Relaxed structures from a DFT study of these cases:
- Ti in place of one Rh atom in the top plane of the Rh(100) surface
- Ti in place of one Rh atom 1.8 Å below the Rh(100) surface
- Ti in place of one Rh atom 3.7 Å below the Rh(100) surface

They can include metastable forms, forms that only their symmetry keeps from distorting, and reference structures, such as a clean host or a free molecule. Many lattices were held, and may come from another functional. Learned potentials proposed many of the starting structures, and made any amorphous part.

A slab (47 Rh and 1 Ti atoms), relaxed in rev-vdW-DF2 with the first 16 atoms held:
48
Lattice="7.6136 0 0 0 7.6136 0 0 0 23" pbc="T T F"
Rh 1.903 0 5.5
Rh 5.71 0 5.5
Rh 0 1.903 5.5
Rh 3.807 1.903 5.5
Rh 1.903 3.807 5.5
Rh 5.71 3.807 5.5
Rh 0 5.71 5.5
Rh 3.807 5.71 5.5
Rh 0 0 7.403
Rh 3.807 0 7.403
Rh 1.903 1.903 7.403
Rh 5.71 1.903 7.403
Rh 0 3.807 7.403
Rh 3.807 3.807 7.403
Rh 1.903 5.71 7.403
Rh 5.71 5.71 7.403
Rh 1.903 0.001 9.299
Rh 5.71 0.005 9.295
Rh 3.811 1.903 9.295
Rh 7.609 1.904 9.295
Rh 1.903 3.806 9.299
Rh 5.71 3.802 9.295
Rh 3.808 5.71 9.299
Rh 7.613 5.71 9.299
Rh 1.904 1.903 11.174
Rh 5.71 1.904 11.23
Rh 0.002 3.809 11.217
Rh 3.805 3.809 11.217
Rh 1.903 5.711 11.223
Rh 5.71 5.71 11.174
Rh 0.002 7.612 11.216
Rh 3.805 7.611 11.217
Rh 0.009 1.904 13.108
Rh 3.797 1.904 13.109
Rh 5.71 3.816 13.109
Rh 5.71 7.605 13.108
Rh 1.903 3.824 13.152
Rh 0.017 5.711 13.152
Rh 3.79 5.711 13.152
Rh 1.903 7.597 13.153
Rh 3.811 0.005 14.954
Rh 7.608 0.006 14.953
Rh 1.903 1.903 14.95
Rh 5.71 1.903 14.967
Rh 3.811 3.803 14.956
Rh 7.609 3.803 14.954
Ti 1.904 5.709 14.958
Rh 5.71 5.711 14.95

A slab (47 Rh and 1 Ti atoms), relaxed in rev-vdW-DF2 with the first 16 atoms held:
48
Lattice="7.6136 0 0 0 7.6136 0 0 0 23" pbc="T T F"
Rh 1.903 0 5.5
Rh 5.71 0 5.5
Rh 0 1.903 5.5
Rh 3.807 1.903 5.5
Rh 1.903 3.807 5.5
Rh 5.71 3.807 5.5
Rh 0 5.71 5.5
Rh 3.807 5.71 5.5
Rh 0 0 7.403
Rh 3.807 0 7.403
Rh 1.903 1.903 7.403
Rh 5.71 1.903 7.403
Rh 0 3.807 7.403
Rh 3.807 3.807 7.403
Rh 1.903 5.71 7.403
Rh 5.71 5.71 7.403
Rh 1.903 0 9.297
Rh 5.711 0 9.297
Rh 0 1.904 9.305
Rh 3.807 1.903 9.273
Rh 1.903 3.807 9.297
Rh 5.71 3.807 9.297
Rh 0 5.71 9.273
Rh 3.807 5.71 9.299
Rh 0 0.006 11.222
Rh 3.807 0 11.214
Rh 1.897 1.903 11.222
Rh 5.716 1.903 11.222
Rh 0 3.801 11.222
Rh 3.807 3.807 11.214
Rh 1.903 5.71 11.214
Rh 5.71 5.71 11.214
Rh 1.899 0.004 13.114
Rh 5.715 0.004 13.114
Rh 3.807 1.903 13.124
Rh 1.899 3.802 13.114
Rh 5.715 3.802 13.114
Rh 0 5.71 13.124
Rh 3.807 5.71 13.119
Ti 0 1.903 13.187
Rh 0 0.012 14.947
Rh 1.891 1.903 14.947
Rh 5.722 1.903 14.947
Rh 0 3.795 14.947
Rh 3.807 3.817 14.946
Rh 1.913 5.71 14.946
Rh 5.7 5.71 14.946
Rh 3.807 7.604 14.946

A slab (47 Rh and 1 Ti atoms), relaxed in rev-vdW-DF2 with the first 16 atoms held:
48
Lattice="7.6136 0 0 0 7.6136 0 0 0 23" pbc="T T F"
Rh 1.903 0 5.5
Rh 5.71 0 5.5
Rh 0 1.903 5.5
Rh 3.807 1.903 5.5
Rh 1.903 3.807 5.5
Rh 5.71 3.807 5.5
Rh 0 5.71 5.5
Rh 3.807 5.71 5.5
Rh 0 0 7.403
Rh 3.807 0 7.403
Rh 1.903 1.903 7.403
Rh 5.71 1.903 7.403
Rh 0 3.807 7.403
Rh 3.807 3.807 7.403
Rh 1.903 5.71 7.403
Rh 5.71 5.71 7.403
Rh 1.902 0 9.3
Rh 5.712 0 9.3
Rh 0 1.91 9.311
Rh 3.807 1.905 9.3
Rh 1.896 3.807 9.312
Rh 5.717 3.807 9.312
Rh 0 5.703 9.312
Rh 3.807 5.709 9.3
Rh 0 0 11.223
Rh 3.807 0 11.228
Rh 1.906 1.901 11.22
Rh 5.708 1.901 11.22
Ti 0 3.807 11.207
Rh 3.807 3.807 11.223
Rh 1.906 5.713 11.22
Rh 5.708 5.713 11.22
Rh 1.896 0 13.139
Rh 5.717 0 13.139
Rh 0 1.926 13.119
Rh 3.807 1.911 13.139
Rh 1.881 3.807 13.119
Rh 5.733 3.807 13.119
Rh 0 5.688 13.119
Rh 3.807 5.703 13.139
Rh 3.807 0 14.948
Rh 0 0 14.992
Rh 1.902 1.905 14.963
Rh 5.712 1.905 14.963
Rh 0 3.807 14.958
Rh 3.807 3.807 14.992
Rh 1.902 5.709 14.963
Rh 5.712 5.709 14.963
